Relaxed surfaces of Ni4Pd (Immm)

Miller indices refer to the conventional cell with roughly a = 2.6 Å, b = 3.5 Å, c = 13.0 Å. A slab's termination, or an adsorbate's site, needn't be the most stable one. Unless it was free, the lattice is the bulk crystal's, which may come from another functional.

A (110) slab (20 Ni and 5 Pd atoms, net moment 18 μB), relaxed in r2SCAN:
25
Lattice="4.332 0 0 -2.166 6.4255 0 0 0 22.5528" pbc="T T F"
Pd 4.327 0 7.015
Ni 2.095 1.42 7.189
Ni -0.087 2.605 7.223
Ni 2.079 3.821 7.223
Ni -0.071 5.006 7.189
Pd 2.819 0 9.187
Ni 0.628 1.379 9.186
Ni 2.78 2.604 9.236
Ni 0.614 3.822 9.236
Ni -1.538 5.047 9.186
Pd 1.287 0 11.276
Ni 3.453 1.404 11.276
Ni 1.287 2.592 11.276
Ni -0.879 3.833 11.276
Ni 1.287 5.021 11.276
Ni -0.206 2.604 13.317
Ni 1.96 3.822 13.317
Pd 4.087 0 13.366
Ni 1.947 1.379 13.367
Ni -0.219 5.047 13.367
Ni 2.662 2.605 15.33
Ni 0.496 3.821 15.33
Ni 0.479 1.42 15.364
Ni -1.687 5.006 15.364
Pd 2.579 0 15.538

A (015) slab (20 Ni and 5 Pd atoms, net moment 17.8 μB), relaxed in r2SCAN:
25
Lattice="2.5681 0 0 1.2841 10.8332 0 0 0 22.7566" pbc="T T F"
Pd 2.568 5.61 7.204
Ni 1.284 7.86 7.217
Ni 2.568 1.273 7.286
Ni 1.284 3.345 7.307
Ni 2.568 9.986 7.264
Ni 1.284 10.678 9.205
Ni 1.284 1.959 9.275
Ni 2.568 4.096 9.298
Ni 1.284 6.206 9.366
Pd 2.568 8.449 9.36
Ni 2.568 2.655 11.223
Pd 1.284 0.402 11.378
Ni 1.284 4.773 11.36
Ni 2.568 6.864 11.397
Ni 1.284 8.983 11.533
Pd 1.284 3.188 13.396
Ni 2.568 5.431 13.391
Ni 1.284 7.542 13.458
Ni 2.568 9.678 13.482
Ni 2.568 0.959 13.552
Ni 2.568 8.293 15.45
Ni 1.284 1.651 15.493
Ni 2.568 3.777 15.539
Ni 1.284 10.364 15.471
Pd 1.284 6.027 15.553

A (105) slab (24 Ni and 6 Pd atoms, net moment 20.9 μB), relaxed in r2SCAN:
30
Lattice="3.4887 0 0 -1.7444 9.0833 0 0 0 23.5385" pbc="T T F"
Pd 1.744 5.549 7.097
Ni 0 3.492 7.189
Ni 1.744 1.674 7.359
Ni 0 7.367 7.422
Ni 1.744 9.021 7.426
Ni 0 1.713 8.993
Pd 1.744 3.666 8.964
Ni 0 5.536 9.05
Ni 1.744 7.254 9.108
Ni 0 9.031 9.105
Ni 1.744 8.989 10.808
Pd 1.744 1.85 10.859
Ni 0 3.739 10.922
Ni 1.744 5.463 10.871
Ni 0 7.212 10.858
Ni 1.744 7.175 12.617
Ni 0 1.924 12.73
Ni 1.744 3.701 12.681
Ni 0 5.45 12.668
Pd 0 9.063 12.679
Ni 1.744 1.882 14.433
Ni 0 3.66 14.431
Ni 0 0.117 14.545
Ni 1.744 5.378 14.488
Pd 0 7.247 14.574
Ni 0 1.892 16.113
Ni 1.744 3.546 16.117
Ni 1.744 0.156 16.179
Ni 1.744 7.421 16.35
Pd 0 5.364 16.441

A (114) slab (24 Ni and 6 Pd atoms, net moment 21.1 μB), relaxed in r2SCAN:
30
Lattice="4.332 0 0 0.8789 7.6418 0 0 0 24.9278" pbc="T T F"
Ni 4.186 6.594 7.375
Ni 2.027 7.533 7.949
Pd 0.81 4.337 8.041
Ni 3.32 0.943 8.561
Ni 2.82 5.482 8.913
Ni 1.18 1.96 9.11
Ni 4.956 6.451 9.609
Pd 3.405 3.185 9.701
Ni 2.785 7.497 10.269
Ni 1.262 4.338 10.575
Ni 4.076 0.885 10.878
Ni 3.446 5.336 11.279
Pd 1.936 2.077 11.583
Ni 1.301 6.37 11.953
Ni 4.089 3.219 12.311
Ni 3.461 7.391 12.616
Ni 1.917 4.241 12.975
Pd 0.403 0.892 13.345
Ni 4.104 5.274 13.648
Ni 2.595 2.084 14.05
Ni 1.956 6.272 14.353
Ni 0.433 3.114 14.658
Pd 4.145 7.426 15.226
Ni 2.594 4.16 15.319
Ni 1.159 1.009 15.817
Ni 4.73 5.129 16.014
Ni 3.351 2.026 16.367
Pd 2.408 6.273 16.887
Ni 1.191 3.078 16.979
Ni 3.364 4.017 17.553

A (219) slab (48 Ni and 12 Pd atoms, net moment 42.3 μB), relaxed in r2SCAN:
60
Lattice="7.4351 0 0 -3.5805 8.4078 0 0 0 25.3553" pbc="T T F"
Ni 3.974 2.454 7.371
Pd 2.522 4.511 7.52
Ni 1.853 1.258 7.663
Ni 3.619 8.362 7.965
Ni 0.565 3.181 8.203
Ni 1.531 6.953 8.188
Pd -0.643 5.388 8.411
Ni 5.995 1.944 8.509
Ni 3.925 0.602 8.767
Ni 4.766 3.959 8.987
Ni -1.745 7.73 8.974
Pd 3.625 6.188 9.269
Ni 2.694 2.734 9.371
Ni 0.594 1.367 9.729
Ni 1.453 4.788 9.854
Ni 5.955 0.019 9.984
Ni -0.634 3.48 10.267
Pd 0.231 6.977 10.348
Ni 4.76 2.148 10.606
Ni -1.804 5.52 10.773
Ni 2.692 0.85 10.87
Ni 3.539 4.27 11.132
Pd -2.964 7.722 11.265
Ni 1.459 2.928 11.482
Ni 2.363 6.31 11.685
Ni -0.615 1.6 11.822
Ni 0.281 4.995 12.054
Pd 4.738 0.131 12.225
Ni 5.619 3.703 12.414
Ni 3.54 2.404 12.698
Ni -0.911 7.063 12.657
Ni 4.445 5.764 12.941
Pd 1.472 0.928 13.13
Ni 2.348 4.472 13.301
Ni 3.244 7.868 13.533
Ni 0.266 3.158 13.671
Ni 1.17 6.54 13.873
Pd 5.593 1.745 14.09
Ni -0.91 5.197 14.224
Ni 3.517 0.21 14.485
Ni 4.433 3.948 14.583
Ni -2.131 7.319 14.75
Pd 2.398 2.49 15.008
Ni 3.263 5.987 15.089
Ni 0.255 1.041 15.371
Ni 1.175 4.679 15.501
Ni 2.035 8.101 15.627
Ni -0.065 6.734 15.984
Pd -0.996 3.28 16.086
Ni 4.374 1.737 16.381
Ni -2.137 5.508 16.368
Ni 2.284 0.458 16.588
Ni 4.069 7.524 16.846
Pd 3.272 4.08 16.944
Ni 1.098 2.514 17.168
Ni 2.063 6.287 17.152
Ni 6.445 1.106 17.39
Ni 0.776 8.209 17.693
Pd 0.107 4.956 17.835
Ni -1.345 7.014 17.985

A (011) slab (16 Ni and 4 Pd atoms, net moment 13.9 μB), relaxed in r2SCAN:
20
Lattice="2.5681 0 0 1.2841 6.658 0 0 0 27.0092" pbc="T T F"
Ni 2.568 5.671 7.244
Ni 2.568 3.435 7.906
Pd 2.568 0.919 8.307
Ni 1.284 5.057 9.202
Ni 1.284 2.66 9.766
Ni 1.284 0.057 10.457
Ni 2.568 4.34 11.148
Pd 2.568 1.829 11.844
Ni 1.284 5.985 12.486
Ni 1.284 3.663 13.131
Ni 1.284 0.907 13.878
Ni 2.568 5.244 14.523
Pd 2.568 2.742 15.165
Ni 2.568 0.23 15.861
Ni 1.284 4.513 16.552
Ni 1.284 1.91 17.244
Ni 2.568 6.171 17.807
Pd 2.568 3.651 18.702
Ni 2.568 1.135 19.103
Ni 1.284 5.557 19.766

A (1 1 10) slab (40 Ni and 10 Pd atoms, net moment 34.9 μB), relaxed in r2SCAN:
50
Lattice="4.332 0 0 1.1141 12.1747 0 0 0 24.3143" pbc="T T F"
Pd 3.866 5.261 7.231
Ni 4.282 2.566 7.275
Ni 0.534 0.123 7.402
Ni 2.957 7.637 7.485
Ni 2.265 9.945 7.478
Ni 2.749 0.868 8.149
Pd 2.162 3.454 8.18
Ni 0.813 8.244 8.349
Ni 4.465 10.629 8.289
Ni 1.594 5.922 8.437
Pd 0.683 1.665 9.424
Ni 2.382 11.304 9.377
Ni 4.339 4.133 9.494
Ni 3.722 6.488 9.473
Ni 3.034 8.893 9.474
Ni 5.187 9.557 10.412
Ni 2.165 4.747 10.544
Ni 1.53 7.152 10.503
Pd 4.549 12.09 10.502
Ni 2.815 2.409 10.594
Ni 3.692 7.763 11.52
Ni 0.645 3.03 11.615
Ni 4.339 5.393 11.589
Pd 3.048 10.297 11.622
Ni 1.278 0.632 11.716
Ni 2.176 6.028 12.598
Ni 3.447 1.267 12.725
Ni 2.808 3.63 12.7
Pd 1.519 8.538 12.692
Ni 5.207 11.071 12.794
Ni 0.638 4.251 13.72
Ni 1.288 1.913 13.77
Pd 4.35 6.745 13.812
Ni 3.038 11.683 13.811
Ni 3.712 9.278 13.903
Ni 4.063 0.173 14.841
Ni 3.446 2.527 14.821
Ni 1.534 9.942 14.84
Pd 2.771 4.995 14.89
Ni 2.185 7.531 14.937
Ni 1.859 0.739 15.877
Ni 4.434 8.206 16.025
Ni 3.754 10.591 15.965
Pd 1.291 3.206 16.134
Ni 0.704 5.792 16.165
Ni 2.302 8.89 16.836
Ni 1.61 11.198 16.829
Ni 2.919 6.537 16.913
Ni 3.503 4.094 17.039
Pd 3.92 1.399 17.083

A (215) slab (40 Ni and 10 Pd atoms, net moment 35.3 μB), relaxed in r2SCAN:
50
Lattice="7.4351 0 0 2.9676 7.0966 0 0 0 24.2048" pbc="T T F"
Pd 0.837 0.971 7.146
Ni 3.018 2.549 7.312
Ni 5.115 3.931 7.411
Ni 7.206 5.303 7.437
Ni 9.288 6.504 7.4
Pd 5.124 1.483 8.03
Ni 7.198 3.091 8.228
Ni 2.996 0.066 8.317
Ni 9.263 4.394 8.334
Ni 3.913 5.783 8.354
Ni 7.144 0.517 9.41
Pd 1.749 2.03 9.384
Ni 3.873 3.565 9.358
Ni 5.952 4.949 9.432
Ni 8.023 6.312 9.44
Pd 5.94 2.528 10.401
Ni 8.034 4.09 10.437
Ni 3.869 1.048 10.471
Ni 2.681 5.433 10.484
Ni 4.757 6.792 10.51
Ni 4.743 4.592 11.536
Ni 5.941 0.207 11.551
Ni 8.012 1.533 11.608
Pd 2.67 3.071 11.575
Ni 6.82 5.945 11.558
Ni 2.663 0.705 12.647
Pd 6.814 3.579 12.629
Ni 8.906 5.117 12.597
Ni 4.74 2.058 12.668
Ni 3.542 6.443 12.654
Ni 6.803 1.217 13.721
Ni 5.615 5.603 13.733
Ni 7.694 6.954 13.695
Ni 1.449 2.56 13.767
Pd 3.543 4.123 13.804
Ni 1.46 0.338 14.764
Ni 3.532 1.701 14.773
Ni 5.61 3.085 14.846
Pd 7.734 4.62 14.821
Ni 9.775 6.133 14.794
Ni 5.57 0.867 15.851
Ni 7.656 2.256 15.871
Ni 6.488 6.584 15.888
Ni 2.285 3.559 15.977
Pd 4.359 5.167 16.175
Ni 0.196 0.146 16.805
Ni 2.277 1.347 16.768
Ni 4.368 2.719 16.794
Ni 6.465 4.101 16.893
Pd 8.647 5.679 17.058

A (001) slab (8 Ni and 2 Pd atoms, net moment 6.8 μB), relaxed in r2SCAN with the first 4 atoms held:
10
Lattice="2.5681 0 0 0 3.4887 0 0 0 25.7219" pbc="T T F"
Ni 1.284 1.744 10.748
Pd 0 0 12.156
Ni 1.284 1.744 13.565
Ni 0 0 14.76
Ni 0 0 7.223
Ni 1.284 1.744 8.292
Ni 0 0 9.549
Ni 1.284 1.744 15.987
Ni 0 0 17.174
Pd 1.284 1.744 18.543

A (118) slab (36 Ni and 9 Pd atoms, net moment 31.8 μB), relaxed in r2SCAN:
45
Lattice="4.332 0 0 -0.4083 10.475 0 0 0 25.3908" pbc="T T F"
Ni 4.212 1.48 7.363
Pd 1.062 7.333 7.598
Ni 0.139 9.702 7.608
Ni 1.457 4.663 7.871
Ni 2.057 2.261 8.194
Ni 2.321 10.399 8.425
Pd 3.672 5.636 8.719
Ni 3.114 8.108 8.75
Ni -0.073 3.11 9.003
Ni 0.615 0.68 9.468
Ni 0.916 8.769 9.715
Ni 1.521 6.435 9.959
Pd 2.168 3.976 10.124
Ni 2.792 1.449 10.343
Ni 3.051 9.542 10.681
Ni 3.684 7.153 10.957
Ni -0.007 4.823 11.225
Pd 0.635 2.334 11.416
Ni 0.882 10.262 11.609
Ni 1.526 7.892 11.925
Ni 2.164 5.558 12.184
Ni 2.805 3.193 12.521
Pd 3.453 0.675 12.695
Ni 3.693 8.632 12.87
Ni 0.002 6.266 13.206
Ni 0.64 3.933 13.465
Ni 1.284 1.562 13.782
Pd 1.531 9.491 13.975
Ni 2.173 7.001 14.166
Ni 2.814 4.672 14.433
Ni 3.447 2.282 14.71
Ni 3.707 10.375 15.048
Pd -0.002 7.848 15.267
Ni 0.645 5.389 15.432
Ni 1.25 3.056 15.676
Ni 1.959 0.67 15.922
Ni 2.239 8.714 16.387
Ni 3.384 3.716 16.641
Pd 2.826 6.189 16.672
Ni 4.177 1.425 16.966
Ni 0.109 9.563 17.197
Ni 0.709 7.161 17.52
Ni 2.027 2.123 17.782
Pd 1.104 4.492 17.793
Ni 2.286 10.345 18.028

A (104) slab (44 Ni and 11 Pd atoms, net moment 38.1 μB), relaxed in r2SCAN:
55
Lattice="3.4887 0 0 0 16.4521 0 0 0 25.0702" pbc="T T F"
Ni 0 1.892 7.375
Pd 0 14.942 7.407
Ni 1.744 0.299 7.561
Ni 1.744 12.889 7.705
Ni 0 11.106 8.063
Ni 1.744 9.396 8.315
Pd 1.744 5.897 8.378
Ni 0 7.752 8.484
Ni 0 3.886 8.661
Ni 1.744 2.185 8.989
Ni 0 0.378 9.248
Pd 0 13.256 9.448
Ni 1.744 15.109 9.377
Ni 1.744 11.325 9.688
Ni 0 9.582 9.984
Ni 1.744 7.819 10.176
Ni 0 6.112 10.312
Pd 1.744 4.251 10.473
Ni 0 2.308 10.696
Ni 1.744 0.551 10.962
Ni 0 15.255 11.162
Ni 1.744 13.541 11.395
Pd 0 11.662 11.527
Ni 1.744 9.729 11.684
Ni 0 7.979 11.925
Ni 1.744 6.249 12.131
Ni 0 4.525 12.366
Pd 1.744 2.614 12.535
Ni 0 0.703 12.705
Ni 1.744 15.431 12.939
Ni 0 13.7 13.145
Ni 1.744 11.95 13.387
Pd 0 10.018 13.543
Ni 1.744 8.139 13.675
Ni 0 6.425 13.908
Ni 1.744 4.677 14.109
Ni 0 2.92 14.374
Pd 1.744 0.977 14.597
Ni 0 15.567 14.758
Ni 1.744 13.861 14.894
Ni 0 12.098 15.086
Ni 1.744 10.355 15.383
Pd 0 8.423 15.622
Ni 1.744 6.57 15.693
Ni 0 4.849 15.822
Ni 1.744 3.042 16.082
Ni 0 1.341 16.409
Ni 0 13.928 16.586
Pd 1.744 15.782 16.692
Ni 1.744 12.284 16.755
Ni 0 10.573 17.007
Ni 1.744 8.791 17.365
Ni 1.744 4.929 17.509
Ni 0 3.336 17.695
Pd 0 6.738 17.663
